Relaxed structures from a DFT study of an N dangling bond (backed by three Si) near the interface of Si3N4 on Si(111)

They can include metastable forms and reference structures, such as a clean host or a free molecule. Learned potentials proposed many of the starting structures, and made any amorphous part.

A reaction's end (H26N83Si172, net moment 1 μB), relaxed in r2SCAN:
281
Lattice="11.5491 0 0 0 13.3358 0 -0.9832 0.6514 26.3475" pbc="T T T"
Si 1.611 3.391 0.494
Si 7.427 6.511 0.455
Si 11.14 6.688 0.474
Si 3.617 6.93 0.568
Si 11.222 0.311 0.734
Si 5.275 3.603 0.704
Si 1.788 10.188 0.655
Si 5.688 10.213 0.714
Si 3.492 0.19 0.773
Si 9.32 10.239 0.924
Si 9.343 3.388 1
Si 7.492 0.187 1.148
Si 1.644 5.692 1.178
Si 11.318 9.005 1.261
Si 7.473 8.857 1.387
Si 5.442 5.764 1.528
Si 3.685 9.105 1.455
Si 1.573 12.399 1.495
Si 5.466 12.411 1.548
Si 3.485 2.387 1.573
Si 7.258 2.48 1.606
Si 9.32 5.668 1.596
Si 11.323 2.414 1.719
Si 9.432 12.421 1.805
Si 1.672 5.696 3.664
Si 11.325 9.02 3.717
Si 7.449 8.987 3.79
Si 3.636 9.06 3.814
Si 3.557 2.395 3.916
Si 7.386 2.425 3.944
Si 9.352 5.718 3.932
Si 5.512 5.753 3.889
Si 1.631 12.401 3.865
Si 5.485 12.416 3.888
Si 11.305 2.386 4.027
Si 9.425 12.395 4.084
Si 1.692 7.91 4.534
Si 3.565 4.626 4.634
Si 9.398 7.955 4.62
Si 3.571 11.277 4.612
Si 7.42 11.253 4.602
Si 1.67 1.262 4.747
Si 5.484 1.293 4.712
Si 9.329 1.31 4.75
Si 7.417 4.631 4.715
Si 11.318 4.635 4.652
Si 5.524 7.96 4.675
Si 11.332 11.214 4.687
Si 1.694 7.913 6.928
Si -0.255 4.613 7.018
Si 3.588 4.606 7.02
Si 9.379 7.945 6.983
Si 5.516 7.96 7.027
Si -0.233 11.274 7.026
Si 3.592 11.28 6.955
Si 7.412 11.281 6.975
Si 1.678 1.275 7.091
Si 5.512 1.292 7.06
Si 9.337 1.287 7.097
Si 7.442 4.621 7.057
Si 1.691 10.147 7.717
Si 9.351 10.179 7.712
Si 1.653 3.515 7.849
Si -0.236 6.831 7.758
Si 3.603 6.814 7.801
Si 7.436 6.846 7.792
Si 5.497 10.189 7.799
Si -0.264 13.516 7.843
Si 3.61 13.473 7.801
Si 5.529 3.516 7.862
Si 9.358 3.503 7.865
Si 7.405 13.492 7.868
Si 1.691 10.18 10.039
Si 9.35 10.181 10.034
Si -0.232 6.819 10.105
Si 7.417 6.832 10.14
Si 3.631 13.465 10.134
Si 1.645 3.52 10.225
Si 5.568 3.512 10.248
Si 9.346 3.48 10.241
Si 3.627 6.787 10.17
Si 5.496 10.191 10.161
Si -0.256 13.552 10.213
Si 7.399 13.486 10.262
Si -0.252 9.079 10.71
Si 3.61 2.361 10.832
Si 3.559 9.026 10.836
Si 7.444 9.068 10.837
Si 9.355 5.74 10.87
Si 1.692 12.395 10.875
Si 9.371 12.367 10.884
Si 1.683 5.756 11.009
Si -0.28 2.443 11.118
Si 5.549 5.726 11.109
Si 5.473 12.363 11.116
Si 7.445 2.35 11.167
Si -0.276 9.084 12.996
Si 3.604 2.354 13.127
Si 3.479 9.049 13.148
Si 9.354 5.809 13.188
Si 7.395 9.085 13.154
Si 9.381 12.346 13.205
Si 1.671 12.454 13.211
Si 1.776 5.809 13.397
Si 7.469 2.31 13.645
Si -0.298 2.575 13.552
Si 5.595 5.736 13.555
Si 5.402 12.321 13.557
Si 9.363 8.053 13.865
Si -0.199 11.255 13.884
Si 1.662 1.368 14.026
Si 5.434 8.092 14.002
Si 7.451 11.248 14.024
Si 3.641 4.482 14.086
Si 1.53 8.066 14.068
Si -0.253 5.04 14.199
Si 3.388 11.127 14.171
Si 9.536 1.068 14.292
Si 5.314 1.216 14.336
Si 7.636 4.662 14.342
H 7.636 11.037 15.494
N 9.675 8.229 15.582
N 5.386 8.697 15.626
N 0.15 11.226 15.624
N 1.947 1.456 15.737
N 3.526 3.881 15.69
H 7.099 2.151 15.792
N -0.545 5.878 15.814
N 1.038 8.437 15.79
N 3.002 10.46 15.813
N 9.852 13.588 15.853
N 8.093 4.816 16.039
H 9.35 9.112 15.966
N 4.773 1.235 16.068
H 6.14 8.355 16.219
Si 3.335 2.244 16.312
Si -0.427 7.625 16.3
Si 1.331 10.111 16.32
H 1.53 0.776 16.379
Si 9.723 5.013 16.636
Si 4.302 9.576 16.626
H -0.302 3.169 16.654
Si -0.58 12.401 16.656
N 7.154 2.254 16.805
N 10.275 3.387 16.842
Si 8.768 13.362 17.191
Si 7.103 3.946 17.262
Si 4.023 4.398 17.276
N 7.046 13.014 17.259
Si 5.944 1.154 17.37
N 5.629 4.624 17.507
H 3.222 7.636 17.506
H 8.217 7.846 17.549
H 3.52 12.439 17.574
H 1.989 5.429 17.677
N 5.221 10.575 17.672
N 9.674 11.908 17.66
N 0.652 13.06 17.729
N 3.653 8.512 17.791
N 3.252 2.876 17.892
N 2.931 5.531 18.039
N 10.847 8.173 18.023
N 1.001 10.406 18.022
Si 6.616 11.507 18.03
H 0.31 0.561 18.199
N 9.598 5.799 18.166
Si 9.645 2.717 18.278
N 9.389 1.043 18.427
Si 9.302 7.423 18.429
N 7.853 10.362 18.526
N 3.224 12.168 18.508
N 8.172 3.613 18.642
Si 1.559 11.943 18.708
H 10.112 5.356 18.919
N 5.134 1.435 19.013
Si 0.098 9.338 19.036
H 0.163 3.511 19.149
Si 9.25 11.211 19.133
Si 4.457 11.162 19.173
Si 4.435 8.382 19.297
N -0.595 2.9 19.425
N 6.125 8.117 19.361
H 7.34 1.068 19.542
Si 3.76 2.551 19.451
N 5.892 12.071 19.476
Si 3.087 5.572 19.748
Si 7.341 9.256 19.674
Si 8.701 0.666 19.939
H 1.643 1.702 19.918
N 8.464 7.783 20.003
N 10.352 10.152 20.002
N 3.717 7.122 20.149
Si 7.794 4.184 20.174
H -0.645 6.984 20.226
Si 5.588 13.586 20.167
N 4.066 4.154 20.273
N 6.604 5.416 20.287
N 1.2 9.001 20.35
N 4.131 9.819 20.262
N 8.604 12.327 20.31
N 1.509 11.97 20.442
N 2.438 1.972 20.492
Si 6.82 7.017 20.466
N 1.54 6.099 20.551
Si 2.213 7.686 20.835
H 9.062 7.886 20.83
N 9.288 4.525 20.94
Si 10.38 3.159 21
N 9.178 1.815 21.153
N 6.78 3.241 21.234
Si 5.508 4.41 21.223
N 7.2 9.938 21.213
N 4.376 12.957 21.264
Si 1.368 10.491 21.37
N 6.573 0.658 21.566
Si 2.773 12.514 21.618
Si 7.75 11.548 21.711
N 0.343 3.906 21.791
Si 10.22 10.092 21.781
Si 0.677 5.565 21.922
Si 7.616 1.96 21.97
Si 3.775 9.654 22.035
N 6.522 7.358 22.142
Si 2.067 1.958 22.206
N 2.746 10.939 22.338
N 2.74 8.261 22.379
Si 9.426 5.033 22.533
Si 6.603 8.978 22.546
N 0.156 10.43 22.516
N -0.826 6.185 22.562
N 9.129 11.16 22.596
Si 5.495 13.139 22.57
N 9.617 8.688 22.759
N 2.424 13.675 22.769
N 5.183 4.99 22.867
N 6.543 11.898 23.009
H 2.634 5.503 23.098
N 5.083 9.56 23.068
N 0.593 1.91 23.192
N 3.329 2.695 23.245
N 8.053 5.513 23.323
N 1.709 5.887 23.294
N 9.947 3.609 23.409
Si 6.453 6.117 23.388
Si 0.095 3.515 23.494
N 7.813 1.902 23.667
Si 10.491 7.475 23.665
Si 1.987 7.55 23.78
Si 8.912 9.918 23.79
Si 3.299 1.076 24.026
Si 4.388 3.855 23.999
N 4.964 13.91 24.01
N 0.435 8.21 24.142
N 7.294 9.534 24.081
Si 5.954 10.661 24.073
Si 0.203 9.949 24.177
Si 6.356 1.531 24.559
Si 9.119 2.667 24.59
Si 0.585 1.701 24.901
N 5.603 2.992 24.868
N 10.181 10.17 24.903
Si 8.349 5.706 25.006
H 3.922 7.979 24.972
H 2.04 11.2 24.969
N 9.678 6.88 25.138
N 0.633 3.483 25.165
H 6.287 3.668 25.206
N 6.725 6.454 25.153
N 2.975 7.67 25.175
H 4.951 12.263 25.218
H 3.329 5.546 25.322
N 1.141 10.842 25.265
H 10.139 11.102 25.3
N 2.164 0.99 25.383
N 10.347 1.464 25.354
N 3.865 4.689 25.391
N 5.066 11.261 25.379
N 8.536 4.038 25.597
H 7.67 13.331 25.599
H 8.145 11.284 25.835
N 7.072 0.769 25.862

A reaction's end (H26N83Si172, net moment 1 μB), relaxed in r2SCAN:
281
Lattice="11.5491 0 0 0 13.3358 0 -0.9832 0.6514 26.3475" pbc="T T T"
Si 7.436 6.499 0.44
Si 1.611 3.382 0.495
Si 11.14 6.676 0.486
Si 3.628 6.932 0.562
Si 1.79 10.18 0.631
Si 11.214 0.301 0.738
Si 5.279 3.601 0.688
Si 5.697 10.208 0.696
Si 3.491 0.182 0.766
Si 9.319 10.236 0.915
Si 9.345 3.377 0.996
Si 7.487 0.182 1.144
Si 1.655 5.69 1.177
Si 11.32 9.004 1.233
Si 7.48 8.85 1.38
Si 3.693 9.108 1.448
Si 5.454 5.761 1.523
Si 1.575 12.391 1.492
Si 5.466 12.403 1.542
Si 3.494 2.383 1.567
Si 7.26 2.477 1.603
Si 9.323 5.659 1.604
Si 11.329 2.407 1.722
Si 9.427 12.414 1.802
Si 1.676 5.693 3.658
Si 11.327 9.018 3.699
Si 7.45 8.983 3.781
Si 3.636 9.06 3.805
Si 3.559 2.392 3.909
Si 7.386 2.424 3.939
Si 9.349 5.715 3.934
Si 5.515 5.75 3.882
Si 1.63 12.397 3.859
Si 5.485 12.412 3.88
Si 11.304 2.384 4.025
Si 9.424 12.391 4.08
Si 1.694 7.911 4.528
Si 3.57 4.625 4.632
Si 9.403 7.957 4.615
Si 7.422 11.249 4.599
Si 3.574 11.277 4.609
Si 1.673 1.26 4.742
Si 5.488 1.29 4.709
Si 9.33 1.307 4.748
Si 7.418 4.629 4.718
Si 11.322 4.635 4.651
Si 5.526 7.96 4.67
Si 11.334 11.209 4.683
Si 1.695 7.913 6.921
Si 3.594 11.282 6.948
Si -0.254 4.613 7.014
Si 3.589 4.604 7.017
Si 9.379 7.946 6.977
Si 5.515 7.959 7.021
Si -0.232 11.274 7.019
Si 7.411 11.281 6.97
Si 1.679 1.276 7.085
Si 5.513 1.293 7.056
Si 9.337 1.286 7.093
Si 7.441 4.62 7.056
Si 1.697 10.148 7.71
Si 9.354 10.181 7.711
Si -0.233 6.833 7.755
Si 3.606 6.815 7.8
Si 7.438 6.847 7.791
Si 5.499 10.19 7.797
Si -0.261 13.517 7.842
Si 3.613 13.476 7.801
Si 1.656 3.516 7.85
Si 5.532 3.517 7.865
Si 9.361 3.503 7.865
Si 7.407 13.492 7.869
Si 1.699 10.185 10.028
Si 9.35 10.184 10.03
Si -0.232 6.821 10.1
Si 7.414 6.833 10.137
Si 3.633 13.468 10.132
Si 1.643 3.523 10.224
Si 5.569 3.515 10.249
Si 9.346 3.478 10.238
Si 3.627 6.787 10.168
Si 5.493 10.195 10.156
Si -0.256 13.556 10.21
Si 7.398 13.488 10.261
Si -0.239 9.087 10.698
Si 3.612 2.366 10.839
Si 3.565 9.027 10.842
Si 7.445 9.071 10.835
Si 9.358 5.741 10.871
Si 1.697 12.4 10.876
Si 9.376 12.372 10.889
Si 1.685 5.761 11.013
Si -0.277 2.447 11.128
Si 5.553 5.729 11.118
Si 5.476 12.366 11.121
Si 7.449 2.354 11.173
Si -0.271 9.097 12.976
Si 3.602 2.358 13.132
Si 7.385 9.091 13.147
Si 9.343 5.814 13.184
Si 3.475 9.053 13.152
Si 9.377 12.35 13.209
Si 1.672 12.457 13.208
Si 1.767 5.819 13.397
Si 7.467 2.312 13.648
Si -0.302 2.586 13.56
Si 5.594 5.74 13.563
Si 5.399 12.325 13.557
Si 9.371 8.073 13.836
Si -0.195 11.264 13.893
Si 1.667 1.372 14.038
Si 5.434 8.1 14.021
Si 7.453 11.252 14.029
Si 3.644 4.488 14.098
Si 1.529 8.081 14.082
Si -0.26 5.071 14.222
Si 3.391 11.131 14.183
Si 9.546 1.073 14.312
Si 5.319 1.224 14.348
Si 7.649 4.667 14.366
N 9.705 8.277 15.522
H 7.64 11.041 15.495
N 5.383 8.698 15.639
N 0.156 11.239 15.621
N 1.957 1.451 15.741
N 3.523 3.887 15.694
H 7.1 2.157 15.799
N -0.55 5.897 15.817
N 1.039 8.449 15.784
N 3.002 10.467 15.808
N 9.852 13.592 15.858
N 8.114 4.806 16.048
H 9.288 9.089 15.964
N 4.782 1.244 16.068
H 6.124 8.341 16.243
Si 3.34 2.249 16.323
Si -0.443 7.659 16.313
Si 1.332 10.119 16.328
H 1.525 0.786 16.392
Si 4.298 9.583 16.644
H -0.269 3.191 16.696
Si 9.741 5.022 16.674
Si -0.578 12.402 16.67
N 7.162 2.254 16.811
N 10.3 3.393 16.862
Si 8.768 13.361 17.202
Si 7.118 3.944 17.276
Si 4.028 4.405 17.287
N 7.046 13.015 17.258
Si 5.952 1.153 17.382
H 8.276 7.793 17.382
N 5.638 4.62 17.488
H 3.2 7.654 17.516
H 3.513 12.457 17.583
H 1.994 5.432 17.687
N 5.208 10.597 17.668
N 9.675 11.911 17.663
N 0.654 13.073 17.73
N 3.63 8.531 17.799
N 3.258 2.881 17.895
N 2.936 5.533 18.049
N 10.819 8.194 17.992
N 0.993 10.415 18.017
Si 6.615 11.504 18.039
H 0.299 0.561 18.211
N 9.619 5.814 18.181
Si 9.663 2.714 18.296
N 9.392 1.042 18.435
Si 9.238 7.439 18.435
N 7.849 10.365 18.51
N 3.216 12.183 18.514
N 8.19 3.613 18.649
Si 1.554 11.945 18.715
N 5.135 1.44 19.012
H 10.062 5.365 18.972
Si 0.079 9.331 19.021
Si 9.245 11.197 19.134
H 0.166 3.513 19.188
Si 4.451 11.173 19.181
Si 4.419 8.395 19.314
N -0.579 2.878 19.449
N 6.081 8.132 19.369
Si 3.765 2.562 19.459
N 5.887 12.083 19.473
H 7.343 1.068 19.55
Si 7.377 9.205 19.642
Si 3.087 5.579 19.764
Si 8.701 0.655 19.947
H 1.661 1.685 19.91
N 8.435 7.8 19.912
N 10.357 10.151 19.992
H -0.493 6.938 20.119
Si 7.82 4.199 20.182
N 3.69 7.135 20.151
Si 5.572 13.588 20.171
N 4.083 4.161 20.27
N 6.635 5.427 20.28
N 1.193 8.994 20.332
N 4.098 9.841 20.264
N 8.6 12.319 20.314
Si 6.917 7.038 20.414
N 1.494 11.967 20.446
N 2.442 1.984 20.489
H 10.468 7.126 20.528
N 1.548 6.072 20.582
Si 2.194 7.682 20.841
N 9.322 4.519 20.949
Si 10.386 3.133 21.025
N 9.176 1.8 21.163
N 6.8 3.255 21.235
Si 5.533 4.43 21.208
N 7.184 9.935 21.182
N 4.366 12.936 21.264
Si 1.35 10.477 21.364
N 6.539 0.682 21.566
Si 2.757 12.509 21.62
Si 7.76 11.505 21.701
N 0.387 3.864 21.822
Si 10.2 9.998 21.764
Si 7.607 1.959 21.966
Si 0.726 5.529 21.972
Si 3.762 9.667 22.03
N 6.534 7.349 22.119
Si 2.043 1.979 22.203
N 2.723 8.274 22.381
N 2.72 10.942 22.35
Si 9.441 5.021 22.545
Si 6.604 8.968 22.509
N 0.138 10.37 22.505
N 9.135 11.099 22.583
Si 5.493 13.126 22.564
N -0.769 6.106 22.667
N 9.631 8.636 22.804
N 2.414 13.688 22.754
N 5.195 4.989 22.862
N 5.082 9.562 23.049
N 6.56 11.899 23.005
H 2.724 5.569 23.063
N 0.573 1.877 23.212
N 3.313 2.7 23.25
N 8.065 5.505 23.326
N 1.784 5.882 23.311
N 9.934 3.565 23.397
Si 6.467 6.129 23.358
Si 0.078 3.484 23.51
N 7.796 1.888 23.668
Si 10.505 7.438 23.698
Si 2.002 7.555 23.787
Si 8.915 9.877 23.79
Si 3.29 1.076 24.011
Si 4.387 3.859 23.986
N 4.952 13.896 24.009
N 7.288 9.516 24.072
Si 5.963 10.649 24.053
N 0.444 8.185 24.186
Si 0.189 9.924 24.169
Si 6.339 1.52 24.553
Si 9.103 2.642 24.585
Si 0.576 1.675 24.909
N 5.592 2.986 24.869
N 10.174 10.167 24.92
H 2.03 11.192 24.937
Si 8.346 5.694 25.005
H 3.944 7.997 24.979
N 0.62 3.464 25.178
H 6.29 3.659 25.184
N 6.728 6.445 25.151
N 9.674 6.859 25.171
N 2.996 7.692 25.182
N 1.134 10.836 25.248
H 4.938 12.248 25.194
H 3.312 5.536 25.314
H 10.137 11.121 25.262
N 2.162 0.977 25.383
N 10.333 1.444 25.365
N 3.865 4.691 25.385
N 5.078 11.25 25.369
N 8.536 4.023 25.598
H 7.642 13.315 25.593
H 8.132 11.286 25.833
N 7.061 0.764 25.861

A reaction's end (H26N83Si172, net moment 1 μB), relaxed in r2SCAN:
281
Lattice="11.5491 0 0 0 13.3358 0 -0.9832 0.6514 26.3475" pbc="T T T"
Si 1.61 3.39 0.494
Si 7.425 6.515 0.465
Si 11.138 6.686 0.473
Si 3.62 6.934 0.566
Si 11.214 0.312 0.732
Si 5.275 3.604 0.703
Si 1.786 10.19 0.657
Si 5.687 10.214 0.713
Si 3.487 0.189 0.768
Si 9.319 10.241 0.923
Si 9.348 3.38 1.005
Si 7.484 0.185 1.146
Si 1.645 5.693 1.174
Si 11.317 9.004 1.261
Si 7.473 8.861 1.39
Si 5.44 5.765 1.531
Si 3.684 9.107 1.456
Si 1.568 12.401 1.494
Si 5.46 12.41 1.549
Si 3.485 2.385 1.57
Si 7.258 2.479 1.605
Si 9.32 5.664 1.595
Si 11.328 2.411 1.724
Si 9.427 12.423 1.803
Si 1.673 5.696 3.661
Si 11.326 9.019 3.717
Si 7.45 8.987 3.792
Si 3.637 9.059 3.815
Si 3.558 2.393 3.914
Si 7.386 2.423 3.942
Si 9.354 5.715 3.932
Si 5.513 5.752 3.892
Si 1.63 12.4 3.865
Si 5.484 12.414 3.889
Si 11.307 2.384 4.031
Si 9.425 12.395 4.082
Si 1.693 7.909 4.533
Si 3.566 4.624 4.633
Si 9.399 7.954 4.619
Si 3.571 11.276 4.613
Si 7.42 11.253 4.602
Si 1.672 1.26 4.749
Si 5.485 1.292 4.711
Si 7.418 4.629 4.715
Si 11.321 4.633 4.652
Si 5.524 7.959 4.677
Si 11.332 11.214 4.686
Si 9.33 1.308 4.75
Si 1.696 7.912 6.928
Si -0.253 4.612 7.018
Si 3.589 4.604 7.02
Si 9.381 7.944 6.983
Si 5.518 7.959 7.029
Si -0.232 11.273 7.025
Si 3.593 11.279 6.955
Si 7.413 11.28 6.975
Si 1.681 1.274 7.093
Si 5.514 1.291 7.06
Si 9.339 1.286 7.097
Si 7.444 4.62 7.057
Si 1.692 10.146 7.716
Si 9.353 10.177 7.712
Si -0.233 6.83 7.757
Si 3.605 6.812 7.801
Si 7.438 6.845 7.792
Si 5.499 10.188 7.799
Si -0.262 13.515 7.843
Si 3.612 13.472 7.803
Si 1.655 3.514 7.85
Si 5.531 3.515 7.862
Si 9.361 3.502 7.864
Si 7.406 13.491 7.868
Si 1.695 10.18 10.038
Si 9.354 10.179 10.034
Si -0.228 6.818 10.104
Si 7.421 6.831 10.141
Si 3.635 13.464 10.135
Si 1.648 3.519 10.226
Si 5.571 3.512 10.248
Si 9.349 3.478 10.241
Si 3.631 6.786 10.17
Si 5.499 10.19 10.162
Si -0.254 13.551 10.213
Si 7.402 13.485 10.262
Si -0.248 9.078 10.709
Si 3.612 2.36 10.832
Si 3.562 9.025 10.835
Si 7.447 9.066 10.838
Si 9.36 5.739 10.87
Si 1.695 12.395 10.876
Si 9.373 12.366 10.883
Si 1.687 5.755 11.009
Si -0.277 2.443 11.119
Si 5.554 5.725 11.109
Si 5.476 12.361 11.118
Si 7.448 2.349 11.165
Si -0.269 9.084 12.994
Si 3.607 2.354 13.127
Si 3.484 9.048 13.147
Si 9.363 5.805 13.188
Si 7.402 9.083 13.156
Si 9.384 12.345 13.205
Si 1.675 12.454 13.212
Si 1.781 5.807 13.397
Si 7.472 2.308 13.643
Si -0.295 2.573 13.553
Si 5.603 5.735 13.556
Si 5.406 12.319 13.558
Si 9.371 8.049 13.861
Si -0.196 11.255 13.884
Si 1.666 1.368 14.028
Si 5.439 8.091 14.002
Si 7.455 11.247 14.026
Si 3.649 4.483 14.085
Si 1.537 8.065 14.068
Si -0.246 5.037 14.202
Si 3.392 11.125 14.172
Si 9.537 1.068 14.292
Si 5.316 1.215 14.335
Si 7.644 4.657 14.34
H 7.644 11.039 15.495
N 9.693 8.229 15.576
N 5.386 8.694 15.626
N 0.149 11.223 15.624
N 1.949 1.46 15.738
N 3.534 3.885 15.689
H 7.096 2.151 15.789
N -0.535 5.872 15.819
N 1.047 8.433 15.792
N 3.002 10.458 15.812
H 9.386 9.125 15.947
N 9.852 13.591 15.854
N 8.108 4.803 16.036
N 4.775 1.238 16.066
H 6.136 8.347 16.221
Si 3.338 2.249 16.311
Si -0.414 7.619 16.301
Si 1.332 10.11 16.319
H 1.531 0.784 16.381
Si 9.732 5.006 16.643
Si 4.302 9.574 16.626
H -0.277 3.176 16.677
Si -0.582 12.401 16.655
N 7.159 2.25 16.802
N 10.302 3.392 16.874
Si 8.767 13.368 17.192
Si 7.116 3.94 17.262
Si 4.035 4.401 17.276
N 7.045 13.018 17.255
Si 5.944 1.157 17.369
N 5.642 4.62 17.505
H 3.228 7.632 17.509
H 8.174 7.855 17.477
H 3.515 12.441 17.572
H 2.001 5.428 17.668
N 5.219 10.578 17.669
N 9.672 11.91 17.66
N 0.65 13.061 17.726
N 3.658 8.51 17.793
N 3.257 2.881 17.89
N 2.94 5.535 18.035
N 10.838 8.168 18.026
N 0.999 10.403 18.02
Si 6.611 11.514 18.023
H 0.307 0.557 18.2
N 9.574 5.819 18.156
Si 9.665 2.713 18.302
N 9.39 1.04 18.434
Si 9.265 7.45 18.353
N 7.847 10.371 18.516
N 3.22 12.168 18.505
N 8.184 3.607 18.641
Si 1.555 11.942 18.705
H 10.111 5.417 18.917
N 5.133 1.438 19.01
Si 0.09 9.339 19.032
Si 9.245 11.213 19.131
H 0.165 3.499 19.198
Si 4.455 11.164 19.17
Si 4.434 8.378 19.303
N 6.124 8.112 19.375
H 7.336 1.063 19.541
Si 3.76 2.555 19.45
N -0.583 2.869 19.462
N 5.889 12.074 19.471
Si 3.08 5.575 19.747
Si 7.33 9.268 19.661
Si 8.695 0.661 19.943
H 1.639 1.723 19.905
N 8.479 7.826 19.936
N 10.348 10.155 20.002
Si 7.807 4.179 20.172
N 3.708 7.123 20.152
Si 5.581 13.588 20.164
N 4.07 4.16 20.27
N 6.624 5.42 20.288
N 4.129 9.821 20.259
N 8.597 12.322 20.314
N 1.183 8.996 20.351
N 1.501 11.967 20.438
N 2.436 1.976 20.485
N 1.526 6.099 20.541
Si 6.853 7.019 20.473
H 9.112 7.945 20.73
Si 2.201 7.684 20.833
N 9.308 4.504 20.93
Si 10.383 3.132 21.04
N 9.168 1.797 21.165
N 6.782 3.244 21.232
Si 5.514 4.416 21.218
N 7.198 9.933 21.211
N 4.369 12.952 21.257
Si 1.366 10.489 21.368
N 6.558 0.662 21.564
Si 2.763 12.52 21.611
Si 7.749 11.541 21.712
N 0.384 3.887 21.806
Si 10.223 10.093 21.781
Si 0.711 5.549 21.933
H 8.706 6.645 21.859
Si 7.606 1.958 21.971
Si 3.772 9.662 22.029
Si 2.043 1.976 22.199
N 6.524 7.352 22.154
N 2.743 10.946 22.334
N 2.736 8.273 22.372
Si 9.405 5.069 22.508
Si 6.597 8.977 22.545
N 0.157 10.43 22.519
N -0.783 6.161 22.595
N 9.127 11.15 22.598
Si 5.485 13.137 22.565
N 9.633 8.678 22.762
N 2.411 13.686 22.754
N 5.169 4.991 22.865
N 6.541 11.898 23.005
H 2.689 5.542 23.075
N 5.08 9.562 23.065
N 0.571 1.896 23.197
N 3.31 2.699 23.245
N 1.755 5.895 23.288
N 9.938 3.603 23.373
N 8.014 5.43 23.36
Si 6.435 6.106 23.405
Si 0.083 3.508 23.499
N 7.801 1.9 23.669
Si 10.513 7.467 23.674
Si 2.004 7.558 23.779
Si 8.915 9.906 23.79
Si 3.284 1.077 24.014
Si 4.372 3.854 23.997
N 4.95 13.908 24.003
N 7.293 9.531 24.078
Si 5.954 10.662 24.071
N 0.449 8.21 24.152
Si 0.206 9.949 24.18
Si 6.343 1.527 24.557
Si 9.117 2.667 24.573
Si 0.573 1.692 24.901
N 5.59 2.988 24.863
N 10.181 10.162 24.904
Si 8.347 5.695 25.029
H 3.936 7.997 24.979
H 2.032 11.217 24.969
N 9.675 6.875 25.135
N 0.622 3.479 25.166
H 6.273 3.664 25.201
N 6.724 6.456 25.164
N 2.989 7.686 25.176
H 4.948 12.261 25.215
H 3.317 5.543 25.323
N 1.138 10.848 25.267
H 10.136 11.092 25.302
N 2.156 0.986 25.378
N 10.337 1.46 25.351
N 3.861 4.692 25.392
N 5.066 11.259 25.378
N 8.554 4.028 25.604
H 7.658 13.327 25.596
H 8.145 11.281 25.834
N 7.052 0.758 25.858
